Relaxed structures from a DFT study of the etch step *Hf + *OH + HF(g) + NH3(g) → *Hf-F + H2O(g) + NH3(g) (HF turning OH into H2O, with NH3 as the proton's relay) on aminated monoclinic HfO2(001), with 3.8 bridging NH2 and 3.8 bridging OH per nm²

They can include metastable forms and reference structures, such as a clean host or a free molecule. Learned potentials proposed many of the starting structures, and made any amorphous part.

A slab (FH28Hf32N9O64), relaxed in r2SCAN+rVV10 with the first 40 atoms held:
134
Lattice="10.179 0 0 0 10.3684 0 0 0 27.5" pbc="T T F"
H 9.373 1.047 6
H 4.284 1.05 6.001
H 4.287 6.232 6
H 9.374 6.232 6.001
H 3.098 2.048 6.49
H 8.188 2.046 6.488
H 3.101 7.231 6.486
H 8.187 7.23 6.488
N 3.767 1.36 6.815
N 8.857 1.359 6.814
N 3.769 6.543 6.813
N 8.856 6.543 6.815
O 4.429 3.962 7.258
O 9.518 3.962 7.258
O 4.428 9.146 7.258
O 9.518 9.146 7.258
H 0.518 0.019 7.366
H 5.608 0.019 7.365
H 0.519 5.203 7.365
H 5.607 5.203 7.37
O 1.145 0.739 7.639
O 6.234 0.739 7.64
O 1.146 5.925 7.638
O 6.234 5.923 7.642
Hf 2.993 4.974 8.156
Hf 8.082 4.974 8.157
Hf 2.992 10.159 8.157
Hf 8.082 10.158 8.157
Hf 5.071 2.413 8.383
Hf 10.161 2.412 8.382
Hf 5.071 7.597 8.383
Hf 10.16 7.596 8.383
O 1.775 3.385 8.637
O 6.864 3.384 8.637
O 1.775 8.568 8.637
O 6.864 8.569 8.637
O 3.574 1.24 9.471
O 8.664 1.239 9.47
O 3.574 6.424 9.47
O 8.663 6.423 9.471
O 4.037 3.898 9.778
O 9.132 3.898 9.773
O 4.038 9.081 9.772
O 9.129 9.08 9.77
O 0.781 1.693 10.327
O 5.872 1.691 10.327
O 0.782 6.875 10.332
O 5.87 6.876 10.329
Hf 2.46 2.78 10.661
Hf 7.554 2.777 10.653
Hf 2.466 7.959 10.656
Hf 7.554 7.958 10.653
Hf 4.694 0.226 11.108
Hf 9.788 0.22 11.104
Hf 4.695 5.409 11.111
Hf 9.798 5.402 11.116
O 1.329 4.305 11.379
O 6.411 4.305 11.36
O 1.322 9.484 11.361
O 6.407 9.485 11.362
O 3.124 1.337 12.046
O 8.218 1.332 12.041
O 3.124 6.516 12.058
O 8.221 6.515 12.05
O 3.629 3.847 12.345
O 8.716 3.836 12.325
O 3.624 9.019 12.326
O 8.709 9.022 12.32
O 0.34 0.862 13.006
O 5.422 0.869 13.01
O 0.34 6.043 13.032
O 5.431 6.054 13.011
Hf 7.141 4.943 13.26
Hf 2.075 4.955 13.301
Hf 2.06 10.132 13.259
Hf 7.141 10.139 13.253
Hf 4.287 2.413 13.729
Hf 9.388 2.397 13.708
Hf 4.277 7.575 13.726
Hf 9.365 7.58 13.711
O 0.914 3.45 14.018
O 6.004 3.441 14.009
O 0.878 8.652 14.021
O 5.973 8.658 14.032
O 2.71 1.278 14.605
O 7.808 1.272 14.6
O 2.713 6.472 14.643
O 7.774 6.453 14.621
O 8.29 3.932 14.887
O 3.177 9.126 14.884
O 8.268 9.127 14.882
O 3.209 3.958 14.95
O 4.977 1.792 15.738
O 10.056 1.809 15.738
O 10.005 7.017 15.737
O 4.962 7.01 15.751
Hf 6.78 2.731 15.965
Hf 1.688 2.753 15.97
Hf 1.645 7.943 15.967
Hf 6.761 7.959 15.951
Hf 3.75 0.206 16.209
Hf 8.847 0.207 16.216
Hf 8.855 5.37 16.202
Hf 3.746 5.444 16.362
O 0.509 4.448 16.633
O 5.615 4.385 16.632
O 0.523 9.636 16.705
O 5.62 9.627 16.692
H 1.129 5.196 16.917
H 6.213 5.091 16.969
H 6.241 10.344 16.993
H 1.155 10.354 16.987
O 2.319 1.201 17.128
O 7.417 1.212 17.135
O 2.144 6.383 17.125
O 7.395 6.394 17.15
N 2.999 8.971 17.523
N 8.074 8.98 17.529
N 2.907 3.78 17.584
N 8.081 3.822 17.552
H 3.724 8.317 17.791
H 8.776 8.314 17.833
H 3.552 3.069 17.911
H 8.752 3.129 17.863
H 2.336 4.041 18.381
H 7.568 4.109 18.379
H 2.511 9.243 18.368
H 7.572 9.257 18.365
H 7.289 6.558 18.506
N 4.442 6.023 18.6
H 5.281 6.532 18.886
H 3.625 6.485 18.989
H 4.511 5.125 19.066
F 7.091 6.666 19.5

A slab (FH28Hf32N9O64), relaxed in r2SCAN+rVV10 with the first 40 atoms held:
134
Lattice="10.179 0 0 0 10.3684 0 0 0 27.5" pbc="T T F"
H 9.373 1.047 6
H 4.284 1.05 6.001
H 4.287 6.232 6
H 9.374 6.232 6.001
H 3.098 2.048 6.49
H 8.188 2.046 6.488
H 3.101 7.231 6.486
H 8.187 7.23 6.488
N 3.767 1.36 6.815
N 8.857 1.359 6.814
N 3.769 6.543 6.813
N 8.856 6.543 6.815
O 4.429 3.962 7.258
O 9.518 3.962 7.258
O 4.428 9.146 7.258
O 9.518 9.146 7.258
H 0.518 0.019 7.366
H 5.608 0.019 7.365
H 0.519 5.203 7.365
H 5.607 5.203 7.37
O 1.145 0.739 7.639
O 6.234 0.739 7.64
O 1.146 5.925 7.638
O 6.234 5.923 7.642
Hf 2.993 4.974 8.156
Hf 8.082 4.974 8.157
Hf 2.992 10.159 8.157
Hf 8.082 10.158 8.157
Hf 5.071 2.413 8.383
Hf 10.161 2.412 8.382
Hf 5.071 7.597 8.383
Hf 10.16 7.596 8.383
O 1.775 3.385 8.637
O 6.864 3.384 8.637
O 1.775 8.568 8.637
O 6.864 8.569 8.637
O 3.574 1.24 9.471
O 8.664 1.239 9.47
O 3.574 6.424 9.47
O 8.663 6.423 9.471
O 4.038 3.896 9.774
O 9.128 3.896 9.771
O 4.037 9.083 9.78
O 9.131 9.082 9.773
O 0.784 1.69 10.331
O 5.872 1.687 10.325
O 0.781 6.876 10.327
O 5.874 6.87 10.323
Hf 2.466 2.776 10.659
Hf 7.555 2.772 10.652
Hf 2.46 7.964 10.661
Hf 7.553 7.96 10.653
Hf 4.694 0.228 11.113
Hf 9.799 0.217 11.114
Hf 4.694 5.41 11.109
Hf 9.787 5.406 11.105
O 1.322 4.302 11.362
O 6.398 4.287 11.373
O 1.329 9.485 11.382
O 6.407 9.487 11.363
O 8.224 1.329 12.046
O 3.123 6.522 12.048
O 8.218 6.516 12.038
O 3.124 1.333 12.059
O 3.624 3.837 12.332
O 8.706 3.837 12.32
O 3.628 9.033 12.348
O 8.716 9.021 12.323
O 0.343 0.859 13.027
O 5.438 0.886 13.013
O 0.339 6.049 13.009
O 5.425 6.06 13.002
Hf 2.057 4.947 13.263
Hf 7.138 4.951 13.256
Hf 2.079 10.143 13.302
Hf 7.138 10.125 13.258
Hf 4.284 2.402 13.739
Hf 9.368 2.394 13.705
Hf 4.278 7.59 13.727
Hf 9.388 7.587 13.708
O 0.881 3.462 14.016
O 0.909 8.646 14.03
O 5.994 8.624 14.006
O 5.956 3.511 14.082
O 2.721 1.29 14.644
O 7.774 1.279 14.607
O 2.699 6.463 14.611
O 7.811 6.456 14.592
O 3.171 3.945 14.894
O 8.273 3.936 14.881
O 8.279 9.122 14.88
O 3.207 9.139 14.954
O 10.005 1.826 15.737
O 4.98 6.946 15.729
O 10.046 7.003 15.746
O 4.961 1.839 15.766
Hf 6.777 7.906 15.948
Hf 6.793 2.724 15.975
Hf 1.644 2.751 15.966
Hf 1.677 7.954 15.979
Hf 8.834 0.191 16.216
Hf 3.729 5.392 16.223
Hf 8.85 5.383 16.204
Hf 3.755 0.26 16.365
O 5.629 9.565 16.617
O 0.524 4.46 16.674
O 0.504 9.631 16.67
O 5.603 4.455 16.845
H 1.126 0.007 16.944
H 6.235 10.279 16.94
H 1.149 5.178 16.967
H 6.267 5.207 16.991
O 2.162 1.201 17.132
O 7.383 1.183 17.136
O 2.309 6.394 17.133
O 7.382 6.355 17.114
N 2.951 3.793 17.533
N 8.113 3.781 17.521
N 8.079 8.958 17.532
N 2.926 8.969 17.591
H 8.813 3.093 17.776
H 8.761 8.274 17.84
H 3.609 3.101 17.867
H 3.575 8.256 17.907
H 5.5 3.95 18.235
H 7.633 4.023 18.38
H 2.444 4.11 18.351
H 2.367 9.227 18.396
H 7.565 9.242 18.358
N 4.532 0.835 18.562
H 5.212 1.579 18.713
H 4.911 10.358 18.974
H 3.698 1.082 19.086
F 5.509 3.527 19.129

A slab (FH23Hf32N8O63), relaxed in r2SCAN+rVV10 with the first 40 atoms held:
127
Lattice="10.179 0 0 0 10.3684 0 0 0 27.5" pbc="T T F"
H 4.284 1.05 6.001
H 9.374 1.047 6
H 4.287 6.232 6
H 9.374 6.232 6.001
H 3.098 2.048 6.49
H 8.188 2.046 6.488
H 3.101 7.232 6.486
H 8.187 7.23 6.488
N 3.767 1.36 6.815
N 8.857 1.359 6.814
N 3.769 6.544 6.813
N 8.856 6.543 6.814
O 4.429 3.962 7.258
O 9.518 3.962 7.258
O 4.428 9.146 7.258
O 9.518 9.146 7.258
H 0.518 0.019 7.366
H 5.608 0.019 7.366
H 0.519 5.203 7.366
H 5.607 5.203 7.37
O 1.145 0.739 7.639
O 6.234 0.739 7.64
O 1.146 5.924 7.638
O 6.234 5.924 7.642
Hf 2.993 4.974 8.156
Hf 8.082 4.974 8.157
Hf 2.992 10.158 8.157
Hf 8.082 10.158 8.157
Hf 5.071 2.412 8.382
Hf 10.161 2.412 8.382
Hf 5.071 7.597 8.382
Hf 10.16 7.596 8.382
O 1.775 3.385 8.637
O 6.864 3.384 8.637
O 1.775 8.568 8.637
O 6.864 8.569 8.637
O 3.574 1.24 9.471
O 8.664 1.239 9.47
O 3.574 6.424 9.47
O 8.663 6.423 9.471
O 4.038 3.897 9.775
O 9.128 3.896 9.774
O 4.038 9.082 9.776
O 9.127 9.081 9.777
O 0.784 1.687 10.325
O 5.874 1.686 10.323
O 0.784 6.871 10.323
O 5.873 6.873 10.326
Hf 2.463 2.776 10.656
Hf 7.553 2.776 10.656
Hf 2.463 7.96 10.657
Hf 7.553 7.959 10.658
Hf 4.698 0.225 11.11
Hf 9.786 0.223 11.111
Hf 4.698 5.408 11.11
Hf 9.787 5.408 11.109
O 1.316 4.294 11.373
O 6.407 4.297 11.37
O 1.319 9.482 11.372
O 6.406 9.479 11.374
O 3.127 1.333 12.047
O 8.218 1.335 12.046
O 3.128 6.519 12.047
O 8.217 6.517 12.05
O 3.621 3.841 12.333
O 8.715 3.843 12.331
O 3.626 9.026 12.335
O 8.712 9.025 12.338
O 0.344 0.878 13.011
O 5.435 0.88 13.007
O 0.347 6.063 13.003
O 5.433 6.063 13.009
Hf 7.145 4.95 13.27
Hf 2.057 4.953 13.268
Hf 2.055 10.134 13.27
Hf 7.144 10.13 13.271
Hf 4.279 2.399 13.723
Hf 9.382 2.408 13.72
Hf 4.298 7.593 13.722
Hf 9.375 7.578 13.729
O 0.884 3.486 14.049
O 5.963 3.484 14.038
O 0.888 8.657 14.036
O 5.98 8.663 14.047
O 2.7 1.279 14.615
O 7.798 1.28 14.609
O 2.72 6.465 14.614
O 7.79 6.456 14.62
O 3.177 3.945 14.909
O 8.266 3.932 14.899
O 3.187 9.122 14.905
O 8.281 9.119 14.917
O 4.97 1.788 15.734
O 10.056 1.819 15.747
O 10.07 6.976 15.729
O 4.983 6.981 15.761
Hf 6.781 2.726 15.954
Hf 1.671 2.775 15.999
Hf 1.671 7.944 15.981
Hf 6.781 7.95 16.022
Hf 3.741 0.213 16.231
Hf 8.854 0.212 16.23
Hf 3.744 5.423 16.223
Hf 8.81 5.404 16.244
F 5.528 4.349 16.588
O 0.487 4.434 16.748
O 0.535 9.64 16.687
O 5.598 9.632 16.717
H 1.11 5.151 17.031
H 6.221 10.348 17.003
H 1.151 10.357 16.993
O 2.319 1.245 17.146
O 7.414 1.232 17.13
O 2.309 6.407 17.134
O 7.512 6.513 17.175
N 3.008 3.849 17.572
N 7.914 3.862 17.553
N 2.97 9.006 17.563
N 8.081 9.07 17.597
H 3.65 3.128 17.88
H 3.642 8.321 17.888
H 8.697 8.343 17.94
H 8.505 3.192 18.031
H 7.323 4.304 18.247
H 2.49 4.145 18.391
H 2.446 9.305 18.376
H 7.554 9.408 18.393

A slab (FH23Hf32N8O63), relaxed in r2SCAN+rVV10 with the first 40 atoms held:
127
Lattice="10.179 0 0 0 10.3684 0 0 0 27.5" pbc="T T F"
H 9.373 1.047 6
H 4.284 1.05 6.001
H 4.287 6.232 6
H 9.374 6.232 6.001
H 3.098 2.048 6.49
H 8.188 2.046 6.488
H 3.101 7.231 6.486
H 8.187 7.23 6.488
N 3.767 1.36 6.815
N 8.857 1.359 6.814
N 3.769 6.543 6.813
N 8.856 6.543 6.815
O 4.429 3.962 7.258
O 9.518 3.962 7.258
O 4.428 9.146 7.258
O 9.518 9.146 7.258
H 0.518 0.019 7.366
H 5.608 0.019 7.365
H 0.519 5.203 7.365
H 5.607 5.203 7.37
O 1.145 0.739 7.639
O 6.234 0.739 7.64
O 1.146 5.925 7.638
O 6.234 5.923 7.642
Hf 2.993 4.974 8.156
Hf 8.082 4.974 8.157
Hf 2.992 10.159 8.157
Hf 8.082 10.158 8.157
Hf 5.071 2.413 8.383
Hf 10.161 2.412 8.382
Hf 5.071 7.597 8.383
Hf 10.16 7.596 8.383
O 1.775 3.385 8.637
O 6.864 3.384 8.637
O 1.775 8.568 8.637
O 6.864 8.569 8.637
O 3.574 1.24 9.471
O 8.664 1.239 9.47
O 3.574 6.424 9.47
O 8.663 6.423 9.471
O 4.038 3.897 9.777
O 9.128 3.897 9.775
O 4.038 9.081 9.774
O 9.127 9.081 9.775
O 0.784 1.688 10.325
O 5.874 1.687 10.324
O 0.784 6.871 10.323
O 5.872 6.872 10.326
Hf 2.464 2.776 10.659
Hf 7.553 2.776 10.657
Hf 2.464 7.96 10.656
Hf 7.552 7.96 10.656
Hf 4.698 0.224 11.109
Hf 9.788 0.224 11.11
Hf 4.697 5.408 11.112
Hf 9.787 5.409 11.11
O 1.317 4.295 11.374
O 6.408 4.298 11.372
O 1.318 9.481 11.37
O 6.406 9.478 11.373
O 3.128 1.333 12.05
O 8.218 1.335 12.047
O 3.129 6.519 12.046
O 8.217 6.518 12.048
O 3.623 3.84 12.338
O 8.716 3.841 12.335
O 3.625 9.027 12.331
O 8.711 9.025 12.333
O 0.344 0.879 13.009
O 5.437 0.879 13.003
O 0.345 6.064 13.007
O 5.433 6.061 13.012
Hf 2.054 4.946 13.27
Hf 7.144 4.949 13.271
Hf 2.056 10.133 13.27
Hf 7.147 10.137 13.267
Hf 4.286 2.393 13.729
Hf 9.388 2.408 13.723
Hf 4.292 7.593 13.721
Hf 9.368 7.583 13.722
O 0.89 3.48 14.047
O 5.977 3.472 14.035
O 0.873 8.667 14.037
O 5.974 8.67 14.048
O 2.7 1.271 14.62
O 7.809 1.281 14.614
O 2.709 6.464 14.609
O 7.789 6.464 14.615
O 3.191 3.935 14.917
O 8.277 3.937 14.905
O 3.177 9.116 14.898
O 8.267 9.13 14.908
O 4.981 1.792 15.729
O 4.966 7.003 15.747
O 10.06 6.972 15.734
O 10.073 1.797 15.76
Hf 1.692 2.766 16.022
Hf 6.761 2.759 15.981
Hf 1.692 7.909 15.954
Hf 6.76 7.958 15.999
Hf 3.72 0.219 16.244
Hf 8.834 0.238 16.223
Hf 3.766 5.395 16.23
Hf 8.831 5.396 16.231
F 0.439 9.533 16.586
O 0.508 4.447 16.718
O 5.625 4.456 16.686
O 5.576 9.617 16.747
H 1.132 5.164 17.003
H 6.242 5.173 16.992
H 6.199 10.335 17.03
O 7.399 1.222 17.134
O 2.325 6.414 17.13
O 7.408 6.428 17.145
O 2.422 1.329 17.175
N 8.06 3.821 17.563
N 2.993 3.885 17.598
N 2.824 9.045 17.553
N 8.098 9.032 17.571
H 8.732 3.136 17.89
H 3.608 3.158 17.941
H 8.741 8.311 17.878
H 3.414 8.375 18.031
H 2.232 9.487 18.246
H 7.535 4.121 18.376
H 2.466 4.224 18.394
H 7.581 9.327 18.39
